Relaxed structures from a DFT study of interstitial Cu at the Ga core of the 90° Shockley partial in GaAs (F-43m)

They can include metastable forms and reference structures, such as a clean host or a free molecule. Learned potentials proposed many of the starting structures, and made any amorphous part.

The defect in the dipole's cell (As288CuGa288, charge +2, net moment 1 μB), relaxed in r2SCAN:
577
Lattice="19.6274 -19.6999 0.0151 21.968 19.6999 -0.0305 0 0 16.0337" pbc="T T T"
As 20.432 -16.82 0.02
Ga 22.71 -15.978 0.013
As 15.682 -13.534 0.019
As 22.621 -13.527 0.013
Ga 17.997 -12.707 0.017
Ga 24.898 -12.666 0.009
As 10.982 -10.267 0.023
As 17.967 -10.246 0.013
As 24.88 -10.229 0.005
Ga 13.31 -9.423 0.011
Ga 20.284 -9.429 0.009
As 20.319 -6.971 0.006
As 27.204 -6.988 -0.001
Ga 8.586 -6.175 0.014
Ga 29.508 -6.192 0.011
Ga 15.694 -6.145 0.009
Ga 22.637 -6.149 0.001
As 8.498 -3.712 0.002
As 15.819 -3.681 0.013
As 22.757 -3.69 -0.005
As 29.565 -3.74 -0.005
Ga 3.796 -2.89 0.009
Ga 18.184 -2.862 0.004
As 3.416 -0.435 0.04
As 18.504 -0.414 0.027
Ga 1.091 0.423 0.028
Ga 20.841 0.43 0.001
As 35.453 2.82 0.011
As 21.149 2.875 -0.005
Ga 23.486 3.706 -0.011
Ga 37.759 3.708 -0.001
Ga 16.757 3.83 -0.01
As 30.608 6.091 0.021
As 16.75 6.245 -0.001
As 23.589 6.16 -0.006
Ga 32.944 6.941 0
Ga 19.046 7.029 -0.007
Ga 25.921 6.962 -0.003
As 12.143 9.439 -0.012
As 25.947 9.424 -0.005
As 19.038 9.465 0
Ga 14.443 10.231 0.02
Ga 28.273 10.231 0.005
Ga 21.336 10.274 -0.007
As 21.283 12.722 -0.007
As 28.237 12.698 -0.01
Ga 16.694 13.481 -0.011
Ga 23.583 13.533 -0.012
As 23.467 15.987 -0.016
Ga 18.853 16.804 -0.014
Ga 30.602 3.603 0.062
As 14.409 12.662 0.056
Ga 31.88 -3.012 0.184
As 32.441 -0.624 0.676
Cu 10.693 0.644 1.737
As 34.714 -0.611 1.759
As 12.197 -3.571 1.938
As 28.772 -0.476 1.915
Ga 24.325 0.423 1.926
As 10.997 2.956 1.891
As 16.986 -16.818 2.025
Ga 19.282 -15.981 2.025
As 19.169 -13.53 2.019
As 26.051 -13.497 2.001
Ga 14.469 -12.754 2.023
Ga 21.468 -12.706 2.015
As 14.465 -10.268 2.018
As 21.437 -10.254 2.01
As 28.311 -10.25 2.006
Ga 30.62 -9.492 2.003
Ga 9.816 -9.425 2.03
Ga 16.796 -9.435 2.019
Ga 23.737 -9.427 2.011
As 30.607 -7.072 2.002
As 16.835 -6.963 2.022
As 23.766 -6.979 2.003
As 9.82 -6.931 2.017
Ga 19.172 -6.152 2.011
Ga 26.072 -6.173 1.998
Ga 12.16 -6.072 1.98
As 4.999 -3.709 2.023
As 19.295 -3.69 2.015
As 26.162 -3.719 1.986
Ga 35.106 -3.027 2.008
Ga 7.324 -2.906 2.042
Ga 21.637 -2.859 1.996
Ga 28.468 -2.932 1.993
Ga 14.623 -2.809 1.969
As 6.903 -0.436 2.023
As 14.979 -0.355 2.009
As 21.962 -0.412 1.984
Ga 4.529 0.43 2.023
Ga 17.365 0.435 2.016
Ga 39.269 0.428 1.995
As 4.24 2.881 2.003
As 17.718 2.88 2.008
As 24.642 2.867 1.981
Ga 34.158 3.559 2.01
Ga 20.036 3.704 2.005
Ga 27.02 3.656 1.987
Ga 6.486 3.771 1.958
Ga 13.258 3.826 1.968
As 27.093 6.126 1.994
As 34.104 6.063 1.998
As 13.281 6.243 1.997
As 20.133 6.16 2.002
Ga 29.442 6.924 2.031
Ga 8.707 7.026 1.982
Ga 15.59 7.006 2.007
Ga 22.446 6.983 2.001
As 15.587 9.435 2.021
As 22.473 9.439 2.001
As 29.461 9.412 2.01
Ga 17.88 10.257 2.008
Ga 24.788 10.251 2
As 17.831 12.7 2.009
As 24.75 12.712 1.996
Ga 20.118 13.528 1.999
Ga 27.065 13.525 1.998
As 20.003 15.979 1.993
Ga 22.281 16.814 1.987
As 21.966 19.272 1.997
Ga 32.894 -6.294 2.103
As 31.71 2.762 2.116
As 32.855 -3.871 2.211
Ga 31.028 0.381 2.391
As 11.357 -0.335 3.777
As 38.072 -0.431 3.935
Ga 27.647 0.39 3.889
Ga 35.679 0.403 3.926
Ga 9.953 3.797 3.932
As 20.445 -16.823 4.027
Ga 22.725 -15.982 4.025
As 15.675 -13.547 4.023
As 22.618 -13.537 4.02
Ga 17.993 -12.718 4.021
Ga 24.902 -12.71 4.016
As 10.981 -10.28 4.03
As 17.968 -10.258 4.017
As 24.866 -10.271 4.012
Ga 27.159 -9.469 4.009
Ga 13.301 -9.408 4.014
Ga 20.284 -9.439 4.014
As 20.322 -6.982 4.008
As 27.156 -7.043 4.005
As 13.319 -6.913 4.001
Ga 29.466 -6.329 4.005
Ga 22.636 -6.155 4.004
Ga 8.649 -6.085 4.026
Ga 15.668 -6.102 4.014
As 29.454 -3.92 3.982
As 36.223 -3.754 4.043
As 22.751 -3.702 3.994
As 8.655 -3.577 4.022
As 15.748 -3.622 4.014
Ga 3.781 -2.899 4.022
Ga 25.068 -2.882 3.986
Ga 11.076 -2.78 3.996
Ga 18.138 -2.845 4.006
As 3.449 -0.437 4.021
As 18.442 -0.396 4.036
As 25.342 -0.43 3.961
Ga 1.117 0.422 4.013
Ga 20.826 0.426 3.995
Ga 13.822 0.467 4.011
Ga 7.635 0.644 4.023
As 28.154 2.815 4.012
As 14.266 2.9 3.979
As 21.155 2.871 4.001
As 35.417 2.85 4.003
As 7.64 3.033 3.995
Ga 16.593 3.703 4.004
Ga 23.496 3.696 3.989
Ga 37.751 3.693 3.989
As 9.861 6.224 3.979
As 16.682 6.154 4.012
As 23.599 6.156 3.997
Ga 32.943 6.924 4.011
Ga 12.153 7.032 4.001
Ga 18.99 6.974 4.004
Ga 25.932 6.968 3.997
As 19.013 9.424 4.008
As 25.966 9.438 3.999
As 12.135 9.451 4.007
Ga 14.447 10.209 4.034
Ga 21.314 10.252 4.005
Ga 28.295 10.262 4.009
As 21.27 12.707 4.004
As 28.287 12.747 3.999
Ga 16.686 13.499 4.021
Ga 23.571 13.523 3.999
As 23.454 15.979 3.993
Ga 18.842 16.819 3.991
Ga 30.576 3.602 4.113
As 30.598 6.087 4.062
As 14.421 12.631 4.07
Ga 31.668 -3.045 4.208
As 31.142 -0.642 4.682
As 28.855 -0.637 5.741
Ga 10.857 0.623 5.896
As 16.962 -16.825 6.028
Ga 19.268 -15.995 6.027
As 19.159 -13.54 6.027
As 26.057 -13.498 6.027
Ga 14.505 -12.713 6.028
Ga 21.461 -12.719 6.026
As 21.428 -10.266 6.02
As 28.315 -10.257 6.011
As 14.483 -10.242 6.014
Ga 30.616 -9.474 6.028
Ga 9.816 -9.429 6.035
Ga 16.808 -9.422 6.015
Ga 23.727 -9.443 6.014
As 30.6 -7.053 6.032
As 16.844 -6.956 6.002
As 23.75 -6.998 6.01
As 9.82 -6.935 6.033
Ga 26.055 -6.209 6.011
Ga 12.163 -6.092 6.024
Ga 19.178 -6.148 6.006
As 26.116 -3.765 5.998
As 5.003 -3.71 6.019
As 19.3 -3.691 5.993
As 12.209 -3.599 6.025
Ga 28.416 -3.038 5.968
Ga 7.324 -2.894 6.004
Ga 21.64 -2.863 5.995
Ga 35.056 -2.918 6.03
Ga 14.61 -2.778 6.046
As 34.746 -0.463 5.975
As 21.953 -0.416 5.987
Ga 4.543 0.433 6.008
Ga 17.266 0.435 6.038
Ga 24.287 0.431 5.976
Ga 39.229 0.417 5.956
As 4.255 2.883 6.009
As 17.691 2.872 6.01
As 24.624 2.873 5.998
As 10.986 3.016 6.006
Ga 20.02 3.695 5.998
Ga 26.987 3.683 5.991
Ga 34.235 3.675 6.044
Ga 6.504 3.771 6.044
Ga 13.3 3.797 6.013
As 27.082 6.145 6.008
As 34.156 6.14 6.016
As 13.276 6.22 6.005
As 20.127 6.153 6.006
Ga 29.427 6.949 6.044
Ga 8.717 7.014 5.993
Ga 15.584 6.996 6.023
Ga 22.444 6.975 6
As 15.584 9.427 6.038
As 22.473 9.433 6.005
As 29.456 9.428 6.021
Ga 17.879 10.247 6.013
Ga 24.789 10.247 6.004
As 17.835 12.69 6.017
As 24.753 12.71 6
Ga 20.116 13.538 6.005
Ga 27.068 13.524 6
As 20.003 15.992 5.999
Ga 22.283 16.823 5.995
As 21.968 19.281 5.971
Ga 32.895 -6.278 6.081
As 32.848 -3.856 6.148
As 6.912 -0.423 6.051
As 14.825 -0.313 6.13
As 31.902 2.826 6.121
Ga 32.465 0.429 6.408
As 10.184 -0.462 7.919
As 25.495 -0.427 7.913
Ga 27.897 0.404 7.871
As 20.443 -16.824 8.027
Ga 22.725 -15.99 8.032
As 15.679 -13.539 8.035
As 22.626 -13.539 8.027
Ga 17.993 -12.71 8.031
Ga 24.903 -12.68 8.024
As 10.983 -10.271 8.044
As 17.964 -10.248 8.023
As 24.875 -10.244 8.019
Ga 27.179 -9.455 8.02
Ga 13.312 -9.435 8.025
Ga 20.281 -9.431 8.021
As 13.351 -6.957 8.004
As 20.317 -6.973 8.014
As 27.185 -7.014 8.019
Ga 8.592 -6.16 8.039
Ga 22.634 -6.151 8.012
Ga 29.482 -6.222 8.029
Ga 15.695 -6.141 8.011
As 29.515 -3.785 8.01
As 36.207 -3.758 8.023
As 8.507 -3.694 8.042
As 15.818 -3.677 7.994
As 22.755 -3.693 8.001
Ga 3.814 -2.879 8.033
Ga 10.84 -2.881 7.966
Ga 18.181 -2.862 8.002
Ga 25.077 -2.866 7.997
As 3.506 -0.417 8.042
As 18.502 -0.415 7.975
As 38.199 -0.432 7.986
Ga 1.136 0.421 8.009
Ga 20.839 0.427 7.975
Ga 35.869 0.356 7.992
As 28.194 2.844 7.969
As 35.443 2.814 8.028
As 7.65 2.922 8.027
As 21.146 2.872 8.002
As 14.384 3.014 8.033
Ga 23.484 3.704 8
Ga 37.746 3.7 8.015
Ga 9.886 3.828 8.032
Ga 16.67 3.772 8.023
As 30.607 6.09 8.042
As 9.858 6.241 8.002
As 16.725 6.203 8.025
As 23.589 6.158 8.008
Ga 32.945 6.936 8.024
Ga 12.158 7.02 8.013
Ga 19.022 7.007 8.013
Ga 25.921 6.963 8.013
As 12.141 9.438 8.009
As 25.95 9.426 8.013
As 19.03 9.451 8.018
Ga 14.44 10.236 8.042
Ga 28.275 10.237 8.026
Ga 21.33 10.271 8.009
As 21.284 12.724 8.007
As 28.244 12.706 8.014
Ga 16.68 13.504 8.013
Ga 23.586 13.54 8.005
As 23.48 15.998 7.996
Ga 18.835 16.811 8.003
Ga 7.915 0.475 8.096
Ga 30.601 3.603 8.087
As 14.401 12.667 8.079
Ga 31.801 -3.006 8.177
Ga 13.882 0.635 8.278
As 32.289 -0.657 8.581
Ga 11.702 0.611 9.464
As 12.258 -3.598 9.911
As 34.683 -0.522 9.921
Ga 24.337 0.422 9.926
As 16.985 -16.821 10.035
Ga 19.28 -15.984 10.033
As 19.169 -13.531 10.03
As 26.052 -13.492 10.021
Ga 14.47 -12.758 10.041
Ga 21.467 -12.708 10.027
As 14.468 -10.273 10.034
As 21.433 -10.255 10.024
As 28.316 -10.26 10.028
Ga 30.62 -9.482 10.022
Ga 16.797 -9.438 10.03
Ga 23.732 -9.428 10.023
As 30.608 -7.064 10.019
As 16.838 -6.967 10.025
As 23.758 -6.979 10.018
As 9.83 -6.916 10.04
Ga 19.174 -6.153 10.02
Ga 26.063 -6.173 10.013
Ga 12.181 -6.087 9.981
As 5.022 -3.685 10.047
As 19.303 -3.692 10.013
As 26.149 -3.721 10.007
Ga 21.644 -2.858 10.004
Ga 28.453 -2.936 10.011
Ga 35.103 -2.919 10.038
Ga 14.698 -2.814 9.991
As 28.742 -0.481 9.956
As 15.226 -0.398 10.033
As 21.98 -0.412 9.964
Ga 17.52 0.426 10.023
Ga 39.292 0.424 9.987
As 4.239 2.876 10.026
As 11.017 2.934 9.978
As 17.741 2.88 10.019
As 24.649 2.868 9.99
Ga 34.17 3.544 10.039
Ga 20.047 3.711 10.014
Ga 27.025 3.658 10
Ga 6.478 3.779 10
Ga 13.253 3.859 10.008
As 27.097 6.129 10.01
As 34.106 6.053 10.02
As 20.142 6.164 10.015
As 13.292 6.267 10.029
Ga 8.714 7.012 10.011
Ga 15.6 7.016 10.028
Ga 22.453 6.99 10.014
As 15.591 9.444 10.039
As 22.479 9.447 10.015
As 29.466 9.416 10.03
Ga 17.882 10.265 10.022
Ga 24.794 10.264 10.015
As 17.833 12.708 10.019
As 24.761 12.726 10.013
Ga 20.12 13.535 10.012
Ga 27.077 13.549 10.02
As 20.007 15.984 10.001
Ga 22.285 16.817 9.996
As 21.992 19.276 9.975
Ga 9.819 -9.414 10.05
Ga 32.889 -6.251 10.118
Ga 7.338 -2.826 10.079
Ga 4.616 0.43 10.067
As 31.718 2.742 10.13
Ga 29.446 6.925 10.052
As 32.856 -3.827 10.2
As 6.989 -0.363 10.173
Ga 31.017 0.358 10.372
As 11.834 -0.388 11.741
Ga 27.626 0.396 11.917
Ga 35.828 0.402 11.897
As 20.433 -16.821 12.04
Ga 22.712 -15.98 12.04
As 15.685 -13.539 12.041
As 22.613 -13.534 12.034
Ga 17.999 -12.711 12.035
Ga 24.894 -12.7 12.029
As 10.985 -10.279 12.046
As 17.97 -10.252 12.033
As 24.862 -10.262 12.027
Ga 27.154 -9.458 12.019
Ga 13.306 -9.41 12.031
Ga 20.285 -9.433 12.029
As 20.319 -6.976 12.026
As 27.155 -7.032 12.019
As 13.33 -6.918 12.014
Ga 29.466 -6.319 12.019
Ga 22.633 -6.15 12.022
Ga 15.685 -6.127 12.03
Ga 8.671 -6.028 12.046
As 29.461 -3.911 11.999
As 15.796 -3.658 12.028
As 22.747 -3.696 12.015
As 36.239 -3.746 12.035
As 8.7 -3.504 12.048
Ga 3.774 -2.888 12.034
Ga 18.181 -2.855 12.021
Ga 25.065 -2.877 12.009
Ga 11.189 -2.782 11.957
As 3.427 -0.431 12.012
As 18.591 -0.415 12.031
As 25.322 -0.425 11.987
As 38.189 -0.424 11.985
Ga 1.112 0.425 12.007
Ga 14.138 0.429 12.035
Ga 20.921 0.428 12.004
As 28.154 2.817 12.03
As 35.444 2.845 12.031
As 14.323 2.897 11.986
As 21.184 2.879 12.006
As 7.568 3.006 12.034
Ga 16.626 3.714 12.016
Ga 23.514 3.706 12
Ga 37.759 3.702 12.007
Ga 9.854 3.775 11.96
As 9.876 6.21 12.013
As 16.704 6.162 12.026
As 23.611 6.167 12.01
Ga 32.946 6.924 12.026
Ga 19.007 6.982 12.019
Ga 25.942 6.981 12.01
Ga 12.155 7.051 12.023
As 19.02 9.43 12.019
As 12.134 9.467 12.026
As 25.977 9.452 12.014
Ga 14.447 10.227 12.047
Ga 21.32 10.257 12.019
Ga 28.307 10.283 12.024
As 21.273 12.71 12.016
As 28.308 12.773 12.016
Ga 16.692 13.512 12.03
Ga 23.572 13.527 12.013
As 23.452 15.981 12.005
Ga 18.863 16.823 12.007
Ga 30.586 3.583 12.125
As 30.604 6.076 12.08
As 14.423 12.651 12.077
Ga 31.678 -3.034 12.211
Ga 7.949 0.612 12.25
As 31.171 -0.633 12.721
Ga 10.19 0.534 13.254
As 28.868 -0.62 13.758
As 34.834 -0.462 13.937
As 16.97 -16.823 14.049
Ga 19.268 -15.986 14.046
As 19.162 -13.532 14.044
As 26.039 -13.478 14.046
Ga 14.51 -12.708 14.044
Ga 21.462 -12.71 14.041
As 21.429 -10.257 14.037
As 14.484 -10.236 14.036
As 28.311 -10.236 14.019
Ga 30.616 -9.46 14.046
Ga 9.821 -9.419 14.046
Ga 16.813 -9.424 14.037
Ga 23.729 -9.434 14.031
As 16.847 -6.96 14.032
As 23.753 -6.987 14.029
As 30.608 -7.037 14.046
As 9.832 -6.921 14.044
Ga 26.059 -6.196 14.027
Ga 12.181 -6.081 14.037
Ga 19.181 -6.149 14.032
As 26.129 -3.753 14.019
As 4.993 -3.715 14.028
As 19.307 -3.692 14.028
As 12.251 -3.582 14.038
Ga 28.432 -3.018 13.985
Ga 21.646 -2.859 14.023
Ga 35.092 -2.924 14.026
Ga 7.296 -2.844 14.023
As 21.961 -0.411 14.037
Ga 4.426 0.429 14.044
Ga 17.485 0.435 14.029
Ga 24.286 0.437 14.012
Ga 39.302 0.426 13.983
As 4.221 2.888 14.032
As 17.749 2.887 14.014
As 24.626 2.88 14.019
Ga 20.061 3.709 14.007
Ga 26.988 3.69 14.006
Ga 6.465 3.794 14.042
Ga 13.307 3.801 13.989
As 34.161 6.144 14.032
As 13.28 6.224 14.012
As 20.146 6.164 14.02
As 27.084 6.152 14.023
Ga 8.697 7.038 13.991
Ga 15.591 7.001 14.027
Ga 22.458 6.983 14.015
As 15.586 9.433 14.047
As 22.478 9.439 14.02
As 29.461 9.433 14.034
Ga 17.884 10.246 14.024
Ga 24.793 10.25 14.018
As 17.841 12.685 14.022
As 24.75 12.709 14.015
Ga 20.122 13.532 14.021
Ga 27.063 13.526 14.011
As 20.011 15.984 14.014
Ga 22.288 16.82 14.012
As 22.006 19.281 13.996
Ga 32.906 -6.266 14.095
Ga 14.678 -2.821 14.06
As 6.699 -0.422 14.063
As 15.15 -0.383 14.068
As 31.925 2.812 14.145
As 11.005 2.903 14.055
Ga 34.254 3.68 14.051
Ga 29.431 6.952 14.055
As 32.874 -3.838 14.155
Ga 32.586 0.427 14.413
As 10.042 -0.558 15.677
Ga 11.833 1.04 15.656
As 25.491 -0.422 15.944
Ga 27.89 0.411 15.883
Ga 35.936 0.381 15.92
Ga 27.184 -9.432 16.032
As 13.345 -6.941 16.034
As 36.23 -3.782 16.021
Ga 10.843 -2.906 15.977
Ga 25.08 -2.863 16.016
As 38.242 -0.433 16.001
Ga 7.811 0.483 16.002
Ga 14.188 0.714 16.004
As 28.192 2.849 15.985
As 7.637 2.934 16.008
As 14.475 3.11 16.016
Ga 9.859 3.88 16.011
As 9.843 6.282 15.992
Ga 12.156 7.021 16.018
